Relaxed structures: Mg2InN

In Mg2InN, every Mg atom was replaced by Zn or Cd. Each began in the structure of Mg2InN, and the atoms and the lattice relaxed within its symmetry.

Mg2InN (P63/mmc), relaxed in rMS-RPBEl (VASP):
{"group": "P6_3/mmc", "cell": {"a": 3.241, "c": 15.322}, "sites": [["In", "2c", "1/3", "2/3", 0.25], ["Mg", "4f", "1/3", "2/3", 0.5679], ["N", "2a", 0, 0, 0]]}

Mg2InN (P63/mmc), relaxed in r2SCAN+D3(BJ) (our DFT code):
{"group": "P6_3/mmc", "cell": {"a": 3.195, "c": 15.052}, "sites": [["In", "2c", "1/3", "2/3", 0.25], ["Mg", "4f", "1/3", "2/3", 0.568], ["N", "2a", 0, 0, 0]]}

Mg2InN (P63/mmc), relaxed in LDA (CP2K):
{"group": "P6_3/mmc", "cell": {"a": 3.198, "c": 14.98}, "sites": [["In", "2c", "1/3", "2/3", 0.25], ["Mg", "4f", "1/3", "2/3", 0.5691], ["N", "2a", 0, 0, 0]]}

Zn2InN (P63/mmc), unstable to distortion according to a learned potential, relaxed in PBEsol (our DFT code):
{"group": "P6_3/mmc", "cell": {"a": 3.18, "c": 13.681}, "sites": [["In", "2c", "1/3", "2/3", 0.25], ["N", "2a", 0, 0, 0], ["Zn", "4f", "1/3", "2/3", 0.5749]]}

Zn2InN (P63/mmc), unstable to distortion according to a learned potential, relaxed in rMS-RPBEl (VASP):
{"group": "P6_3/mmc", "cell": {"a": 3.219, "c": 13.835}, "sites": [["In", "2c", "1/3", "2/3", 0.25], ["N", "2a", 0, 0, 0], ["Zn", "4f", "1/3", "2/3", 0.5751]]}

Zn2InN (P63/mmc), unstable to distortion according to a learned potential, relaxed in r2SCAN+D3(BJ) (our DFT code):
{"group": "P6_3/mmc", "cell": {"a": 3.167, "c": 13.773}, "sites": [["In", "2c", "1/3", "2/3", 0.25], ["N", "2a", 0, 0, 0], ["Zn", "4f", "1/3", "2/3", 0.5749]]}

Zn2InN (P63/mmc), unstable to distortion according to a learned potential, relaxed in LDA (CP2K):
{"group": "P6_3/mmc", "cell": {"a": 3.16, "c": 13.45}, "sites": [["In", "2c", "1/3", "2/3", 0.25], ["N", "2a", 0, 0, 0], ["Zn", "4f", "1/3", "2/3", 0.5759]]}

Cd2InN (P63/mmc), relaxed in PBEsol (our DFT code):
{"group": "P6_3/mmc", "cell": {"a": 3.421, "c": 14.608}, "sites": [["Cd", "4f", "1/3", "2/3", 0.5839], ["In", "2c", "1/3", "2/3", 0.25], ["N", "2a", 0, 0, 0]]}

Cd2InN (P63/mmc), relaxed in rMS-RPBEl (VASP):
{"group": "P6_3/mmc", "cell": {"a": 3.476, "c": 14.916}, "sites": [["Cd", "4f", "1/3", "2/3", 0.5834], ["In", "2c", "1/3", "2/3", 0.25], ["N", "2a", 0, 0, 0]]}

Cd2InN (P63/mmc), relaxed in r2SCAN+D3(BJ) (our DFT code):
{"group": "P6_3/mmc", "cell": {"a": 3.416, "c": 14.748}, "sites": [["Cd", "4f", "1/3", "2/3", 0.5836], ["In", "2c", "1/3", "2/3", 0.25], ["N", "2a", 0, 0, 0]]}

Cd2InN (P63/mmc), relaxed in LDA (CP2K):
{"group": "P6_3/mmc", "cell": {"a": 3.399, "c": 14.45}, "sites": [["Cd", "4f", "1/3", "2/3", 0.5856], ["In", "2c", "1/3", "2/3", 0.25], ["N", "2a", 0, 0, 0]]}

Zn2InN (P63/mmc), held on the lattice of Mg2InN, relaxed in r2SCAN (our DFT code):
{"group": "P6_3/mmc", "cell": {"a": 3.212, "c": 15.221}, "sites": [["In", "2c", "1/3", "2/3", 0.25], ["N", "2a", 0, 0, 0], ["Zn", "4f", "1/3", "2/3", 0.5679]]}

Zn2InN (P63/mmc), held on the lattice of Mg2InN, relaxed in PBEsol (our DFT code):
{"group": "P6_3/mmc", "cell": {"a": 3.21, "c": 15.114}, "sites": [["In", "2c", "1/3", "2/3", 0.25], ["N", "2a", 0, 0, 0], ["Zn", "4f", "1/3", "2/3", 0.5683]]}

Zn2InN (P63/mmc), held on the lattice of Mg2InN, relaxed in rMS-RPBEl (VASP):
{"group": "P6_3/mmc", "cell": {"a": 3.241, "c": 15.324}, "sites": [["In", "2c", "1/3", "2/3", 0.25], ["N", "2a", 0, 0, 0], ["Zn", "4f", "1/3", "2/3", 0.5686]]}

Zn2InN (P63/mmc), held on the lattice of Mg2InN, relaxed in r2SCAN+D3(BJ) (our DFT code):
{"group": "P6_3/mmc", "cell": {"a": 3.194, "c": 15.055}, "sites": [["In", "2c", "1/3", "2/3", 0.25], ["N", "2a", 0, 0, 0], ["Zn", "4f", "1/3", "2/3", 0.5689]]}

Zn2InN (P63/mmc), held on the lattice of Mg2InN, relaxed in LDA (CP2K):
{"group": "P6_3/mmc", "cell": {"a": 3.198, "c": 14.984}, "sites": [["In", "2c", "1/3", "2/3", 0.25], ["N", "2a", 0, 0, 0], ["Zn", "4f", "1/3", "2/3", 0.5683]]}
